Relaxed structures: InP/In0.6875Ga0.3125P on In0.6875Ga0.3125P(001)

Each layer is strained to the substrate's lattice, and an alloy is one quasirandom cell.

Bulk InP, strained in its (001) plane (InP), relaxed in r2SCAN+rVV10:
{"group": "I-4m2", "cell": {"a": 4.062, "c": 6.043}, "sites": [["In", "2a", 0, 0, 0], ["P", "2d", 0, 0.5, 0.75]]}

A superlattice of the two layers (6 Ga, 42 In and 48 P atoms), relaxed in r2SCAN:
96
Lattice="8.1232 0 0 0 8.1232 0 0 0 35.3691" pbc="T T T"
In 0.006 0.003 0.823
In 4.056 0.003 0.835
In 0.006 4.054 0.766
In 4.057 4.055 0.816
P 2.028 0.002 2.332
P 6.097 0 2.32
P 2.018 4.056 2.305
P 6.107 4.058 2.294
In 2.028 2.036 3.824
In 6.097 2.036 3.814
In 2.027 6.084 3.817
In 6.097 6.085 3.811
P 4.065 2.032 5.318
P 8.121 2.031 5.325
P 4.064 6.089 5.314
P 8.122 6.091 5.321
In 0 4.062 6.823
In 4.064 4.062 6.821
In 0 8.122 6.825
In 4.064 8.122 6.822
P 2.031 0 8.329
P 6.094 0 8.331
P 2.032 4.062 8.321
P 6.093 4.062 8.323
In 2.028 2.036 9.829
In 6.097 2.036 9.83
In 2.028 6.087 9.828
In 6.097 6.087 9.829
P 0.001 2.048 11.34
P 4.062 2.039 11.325
P 0.001 6.076 11.339
P 4.062 6.084 11.323
In 0 0 12.816
In 4.063 -0.001 12.809
In 4.063 4.063 12.837
In 0 4.063 12.877
P 6.09 -0.001 14.308
P 2.035 8.122 14.304
P 2.052 4.065 14.368
P 6.072 4.064 14.371
In 2.053 2.002 15.833
In 6.071 2.002 15.84
In 2.053 6.123 15.842
In 6.071 6.123 15.845
P 0.004 2.014 17.298
P 0.002 6.111 17.309
P 4.058 1.921 17.381
P 4.06 6.205 17.391
In 0.005 0.006 18.827
Ga 4.058 0.007 18.787
In 0.006 4.058 18.766
In 4.056 4.058 18.757
P 2.154 0.006 20.215
P 5.971 0.016 20.198
P 6.089 4.047 20.233
P 2.035 4.059 20.253
In 2.074 2.035 21.75
In 6.048 2.035 21.745
In 2.077 6.092 21.736
In 6.051 6.091 21.689
P 8.104 6.104 23.145
P 8.121 2.024 23.195
P 4.063 2.139 23.322
P 4.089 5.991 23.273
Ga 4.081 4.088 24.688
In 8.098 4.086 24.673
In 4.083 8.106 24.668
In 8.095 8.103 24.668
P 2.137 4.163 26.047
P 5.981 4.063 26.135
P 2.029 8.024 26.109
P 6.086 0.003 26.198
Ga 2.069 6.09 27.44
In 2.066 2.04 27.451
Ga 6.05 2.033 27.463
Ga 6.057 6.092 27.451
P 0.002 6.065 28.671
P 8.019 2.055 28.76
P 4.063 6.178 28.798
P 4.158 1.94 28.887
In 8.1 4.086 30.243
Ga 4.086 8.099 30.225
In 8.105 8.097 30.19
In 4.083 4.083 30.252
P 2.126 8.118 31.581
P 6.001 8.094 31.628
P 2.027 4.061 31.708
P 6.094 4.079 31.758
In 2.052 1.994 33.153
In 6.074 1.992 33.167
In 2.052 6.123 33.158
In 6.075 6.123 33.215
P 0.006 2 34.645
P 4.058 2.019 34.687
P 0.017 6.118 34.665
P 4.047 6.1 34.706
